Relaxed surfaces of GeLiBO4 (I-4)

Miller indices refer to the conventional cell with roughly a = 4.5 Å, c = 6.8 Å. A slab's termination, or an adsorbate's site, needn't be the most stable one. Unless it was free, the lattice is the bulk crystal's, which may come from another functional.

A (100) slab (5 B, 5 Ge, 5 Li and 20 O atoms), relaxed in r2SCAN+rVV10:
35
Lattice="4.478 0 0 0 6.8834 0 0 0 24.9226" pbc="T T F"
O 3.458 5.904 6.936
O 0.844 4.298 7.062
B 4.089 4.885 7.406
Li 2.455 0.231 7.759
Ge 1.771 4.216 8.527
O 3.511 4.157 8.561
O 1.168 5.805 9.211
O 1.47 2.634 9.306
O 3.287 0.925 9.428
B 2.272 1.749 10.205
Li 4.397 3.264 10.217
Ge 0.076 6.808 10.196
O 1.308 0.932 10.957
O 3.03 2.511 11.197
O 3.721 5.95 11.493
O 0.948 4.316 11.688
Li 2.239 0.033 12.461
Ge 2.239 3.424 12.461
B 0 5.132 12.461
O 3.53 4.316 13.235
O 0.757 5.95 13.43
O 1.448 2.511 13.725
O 3.17 0.932 13.965
B 2.206 1.749 14.717
Li 0.081 3.264 14.706
Ge 4.402 6.808 14.727
O 1.191 0.925 15.495
O 3.008 2.634 15.617
O 3.31 5.805 15.712
O 0.967 4.157 16.362
Ge 2.707 4.216 16.396
Li 2.023 0.231 17.163
B 0.389 4.885 17.516
O 3.634 4.298 17.861
O 1.02 5.904 17.986

A (100) slab (8 B, 8 Ge, 8 Li and 32 O atoms), relaxed in r2SCAN+rVV10 with the first 18 atoms held:
56
Lattice="4.478 0 0 0 6.8834 0 0 0 31.6396" pbc="T T F"
O 3.525 4.352 13.236
O 0.775 5.973 13.415
O 1.464 2.531 13.747
O 3.192 0.91 13.926
Ge 0 0 14.7
B 2.239 1.721 14.7
Li 0 3.442 14.7
O 1.286 0.91 15.475
O 3.014 2.531 15.654
O 3.703 5.973 15.986
O 0.953 4.352 16.165
Li 2.239 0 16.939
Ge 2.239 3.442 16.939
B 0 5.163 16.939
O 3.525 4.352 17.714
O 0.775 5.973 17.893
O 1.464 2.531 18.225
O 3.192 0.91 18.404
O 3.47 5.93 6.941
O 0.855 4.322 7.062
B 4.099 4.907 7.407
Li 2.468 0.258 7.763
Ge 1.781 4.241 8.528
O 3.521 4.177 8.558
O 1.182 5.832 9.208
O 1.478 2.661 9.311
O 3.298 0.957 9.429
B 2.28 1.778 10.211
Li 4.4 3.288 10.219
Ge 0.086 6.835 10.19
O 1.317 0.955 10.958
O 3.034 2.539 11.206
O 3.729 5.967 11.477
O 0.945 4.328 11.691
Li 2.256 0.022 12.429
Ge 2.235 3.445 12.474
B 0.003 5.156 12.455
Ge 0.004 0.003 19.165
B 2.235 1.715 19.184
Li 4.461 3.464 19.21
O 1.294 0.886 19.949
O 2.988 2.525 20.162
O 3.683 5.981 20.433
O 0.922 4.396 20.682
Ge 2.153 3.394 21.45
B 4.437 5.22 21.429
Li 2.316 6.73 21.421
O 3.419 4.399 22.211
O 0.761 6.103 22.329
O 1.057 2.39 22.431
O 3.196 0.736 23.081
Ge 0.458 0.799 23.112
Li 4.249 3.7 23.876
B 2.618 1.466 24.232
O 1.384 0.88 24.577
O 3.247 2.488 24.698
